Relaxed point defects in VCuS3 (Pmn21)

Each is one defect in a periodic cell, named by the atoms that it adds and removes. Nearby atoms may have rearranged, and its site needn't be the most stable one. Unless it was free, the lattice is the bulk crystal's, which may come from another functional.

One Cu vacancy (Cu11S36V12), relaxed in r2SCAN:
59
Lattice="-11.0032 0 0 11.0032 -10.9917 0 -11.0032 16.4875 10.7308" pbc="T T T"
S -1.854 -4.257 0.023
S 1.854 -4.257 0.023
S -5.502 -4.246 0.038
S 0 -6.828 1.706
S 3.669 -6.816 1.717
S 7.334 -6.816 1.717
S -7.346 -1.272 1.717
S -3.657 -1.272 1.717
S 0 -1.266 1.7
Cu -5.502 0.024 1.934
Cu -9.174 0.052 1.935
Cu -1.83 0.052 1.935
Cu -1.831 -5.516 1.953
Cu 1.831 -5.516 1.953
Cu 5.502 -5.507 1.966
S -1.836 -4.111 3.703
S 1.836 -4.111 3.703
S 5.502 -4.104 3.715
S -9.181 1.415 3.709
S -5.502 1.392 3.711
S -1.822 1.415 3.709
S 0 -1.233 5.283
V -5.502 0.075 5.325
V -1.809 0.067 5.316
V 1.809 0.067 5.316
V -12.838 5.568 5.31
V -9.169 5.568 5.31
V -5.502 5.566 5.318
S -3.675 -1.252 5.377
S 3.675 -1.252 5.377
S -11.003 4.236 5.377
S -7.334 4.231 5.38
S -3.669 4.231 5.38
S -1.775 1.239 7.046
S 1.775 1.239 7.046
S -5.502 1.289 7.091
S -12.837 6.787 7.072
S -9.169 6.787 7.072
S -5.502 6.779 7.084
Cu -11.003 5.477 7.311
Cu -7.339 5.469 7.315
Cu -3.664 5.469 7.315
Cu -14.643 11.006 7.308
Cu -7.364 11.006 7.308
S -11.003 9.708 9.042
S -7.342 4.077 9.074
S -3.661 4.077 9.074
S 0 4.084 9.069
S -14.673 9.607 9.065
S -7.334 9.607 9.065
V -7.341 5.413 10.668
V -3.663 5.413 10.668
V 0 5.422 10.659
S -5.502 6.744 10.718
S -9.165 6.758 10.709
S -1.838 6.758 10.709
V -14.676 10.901 10.689
V -11.003 10.904 10.668
V -7.33 10.901 10.689
